Relaxed structures: CsSc2F7

One point defect at a time was put into CsSc2F7: F vacancy (site 2 of 3); F vacancy (site 3 of 3); F interstitial. The perfect cell has 30 atoms. Its lattice was held, and the atoms relaxed.

A neutral F vacancy (site 2 of 3) in CsSc2F7 (Cmmm), 30-atom cell, spin-polarized, relaxed in r2SCAN:
29
Lattice="3.2567 -5.5461 4.1158 3.2567 5.5461 4.1158 -6.5135 0 4.1158" pbc="T T T"
F 1.239 -1.674 1.982
F 1.241 1.675 2.004
F -3.259 -0.001 2.065
F 0.072 -3.409 4.115
F 3.232 -2.169 4.123
Cs 0.11 0.019 4.117
F 3.185 2.137 4.116
F 0.025 3.377 4.109
F -1.24 -1.679 6.098
F -2.018 -3.864 6.174
F 2.016 -3.871 6.228
Sc 0.001 -3.441 6.175
Sc -3.256 -2.1 6.154
Sc 3.257 -2.115 6.174
F 1.24 -1.687 6.179
F -3.255 -0.001 6.166
F 3.257 0.003 6.174
F -1.238 1.682 6.174
F 1.239 1.691 6.234
Sc -3.258 2.106 6.172
Sc 3.257 2.113 6.174
Sc -0.001 3.446 6.193
F -2.016 3.867 6.249
F 2.018 3.872 6.25
F 0 -3.349 8.232
Cs 0 -0.037 8.232
Cs 6.403 0.019 8.23
F -1.239 1.691 10.229
F -1.24 -1.687 10.284

A neutral F vacancy (site 2 of 3) in CsSc2F7 (Cmmm), 30-atom cell, spin-polarized, relaxed in PBEsol:
29
Lattice="3.2508 -5.5139 4.0997 3.2508 5.5139 4.0997 -6.5016 0 4.0997" pbc="T T T"
F 1.237 -1.66 1.984
F 1.237 1.66 2.008
F -3.253 -0.004 2.072
F 0.074 -3.389 4.099
F 3.232 -2.164 4.11
Cs 0.08 0.017 4.102
F 3.176 2.125 4.1
F 0.018 3.35 4.089
F -2.015 -3.845 6.142
Sc -3.25 -2.089 6.143
Sc 3.251 -2.104 6.15
F -1.239 -1.663 6.083
F -3.249 -0.004 6.128
F 3.251 0.003 6.15
Sc -3.252 2.097 6.149
Sc 3.251 2.101 6.15
F 2.013 -3.853 6.192
Sc 0.002 -3.416 6.15
F 1.235 -1.67 6.153
F -1.235 1.669 6.157
F 1.233 1.677 6.205
Sc 0 3.424 6.156
F -2.012 3.851 6.216
F 2.014 3.854 6.215
F 0 -3.328 8.199
Cs 0 -0.029 8.199
Cs 6.422 0.017 8.197
F -1.235 -1.67 10.246
F -1.233 1.677 10.194

A neutral F vacancy (site 3 of 3) in CsSc2F7 (Cmmm), 30-atom cell, spin-polarized, relaxed in r2SCAN:
29
Lattice="3.2567 -5.5461 4.1158 3.2567 5.5461 4.1158 -6.5135 0 4.1158" pbc="T T T"
F 1.23 -1.632 1.942
Cs 0.226 0.098 4.029
F 0.081 -3.32 4.125
F 3.166 -1.981 4.122
F -0.029 3.493 4.117
F -1.302 -1.602 6.097
F -1.075 1.641 6.112
F 0.02 -5.51 6.159
F -2.013 -3.859 6.227
F 2.116 -3.776 6.154
Sc -0.025 -3.425 6.168
Sc -3.266 -2.093 6.16
Sc 3.048 -1.928 6.185
F 1.104 -1.573 6.244
F -3.404 0.044 6.166
F 3.432 0.035 6.195
F 1.331 1.675 6.239
Sc -3.016 2.003 6.16
Sc 3.292 2.177 6.186
Sc 0.051 3.495 6.188
F -2.071 3.849 6.202
F 2.038 3.931 6.196
F 0.093 -3.419 8.233
Cs 6.417 -0.002 8.206
F -3.173 2.064 8.221
F -0.035 3.378 8.227
Cs -0.159 -0.021 8.315
F -1.593 -2.689 10.277
F -1.209 1.725 10.357

A neutral F vacancy (site 3 of 3) in CsSc2F7 (Cmmm), 30-atom cell, spin-polarized, relaxed in PBEsol:
29
Lattice="3.2508 -5.5139 4.0997 3.2508 5.5139 4.0997 -6.5016 0 4.0997" pbc="T T T"
F 1.227 -1.614 1.943
Cs 0.198 0.086 4.025
F 0.069 -3.301 4.11
F 3.156 -1.975 4.106
F -0.035 3.469 4.102
F 0.02 -5.478 6.134
F 2.118 -3.764 6.127
Sc -0.026 -3.404 6.146
Sc -3.261 -2.086 6.139
F -1.299 -1.594 6.093
F -3.39 0.045 6.14
F -1.068 1.632 6.098
Sc -3.011 1.996 6.138
F -2.01 -3.845 6.205
Sc 3.043 -1.922 6.159
F 1.098 -1.567 6.214
F 3.416 0.034 6.175
F 1.327 1.667 6.197
Sc 3.286 2.17 6.16
Sc 0.052 3.473 6.161
F -2.069 3.837 6.176
F 2.035 3.917 6.167
F 0.098 -3.403 8.199
Cs 6.408 -0.005 8.171
F -3.165 2.06 8.19
F -0.026 3.362 8.194
Cs -0.132 -0.011 8.274
F -1.586 -2.665 10.236
F -1.206 1.705 10.311

A neutral F interstitial in CsSc2F7 (Cmmm), 30-atom cell, spin-polarized, relaxed in r2SCAN:
31
Lattice="3.2567 -5.5461 4.1158 3.2567 5.5461 4.1158 -6.5135 0 4.1158" pbc="T T T"
Cs -0.031 0 0.066
F 1.204 -1.684 2.064
F 1.204 1.684 2.064
F -3.27 0 3.073
F -0.037 -3.187 4.17
F 3.225 -2.112 4.182
Cs -0.001 0 4.154
F 3.225 2.112 4.182
F -0.037 3.187 4.17
F 1.95 -3.873 6.205
Sc -0.032 -3.384 6.24
Sc -3.291 -2.112 6.23
F -1.28 -1.658 6.217
F -3.307 0 6.172
F -1.28 1.658 6.217
Sc -3.291 2.112 6.23
Sc -0.032 3.384 6.24
F 1.95 3.873 6.205
F -2.013 -3.873 6.274
Sc 3.228 -2.112 6.251
F 1.217 -1.658 6.263
F 3.244 0 6.308
F 1.217 1.658 6.263
Sc 3.228 2.112 6.251
F -2.013 3.873 6.274
F -0.026 -3.188 8.31
Cs -0.062 0 8.327
F -0.026 3.188 8.31
F 3.207 0 9.406
F -1.267 -1.684 10.416
F -1.267 1.684 10.416

A neutral F interstitial in CsSc2F7 (Cmmm), 30-atom cell, spin-polarized, relaxed in PBEsol:
31
Lattice="3.2508 -5.5139 4.0997 3.2508 5.5139 4.0997 -6.5016 0 4.0997" pbc="T T T"
Cs -0.031 0 0.066
F 1.201 -1.669 2.057
F 1.201 1.669 2.057
F -3.262 0 3.065
Cs -0.012 0 4.136
F -0.043 -3.165 4.152
F 3.22 -2.101 4.166
F 3.22 2.101 4.166
F -0.043 3.165 4.152
F -3.299 0 6.15
F 1.949 -3.854 6.176
Sc -0.031 -3.363 6.216
Sc -3.284 -2.103 6.207
Sc 3.221 -2.102 6.225
F -1.275 -1.644 6.197
F 1.212 -1.644 6.234
F -1.275 1.644 6.197
F 1.212 1.644 6.234
Sc -3.284 2.103 6.207
Sc 3.221 2.102 6.225
Sc -0.031 3.363 6.216
F 1.949 3.854 6.176
F -2.012 -3.853 6.255
F 3.236 0 6.281
F -2.012 3.853 6.255
F -0.021 -3.165 8.279
Cs -0.051 0 8.295
F -0.021 3.165 8.279
F 3.2 0 9.367
F -1.264 -1.668 10.376
F -1.264 1.668 10.376
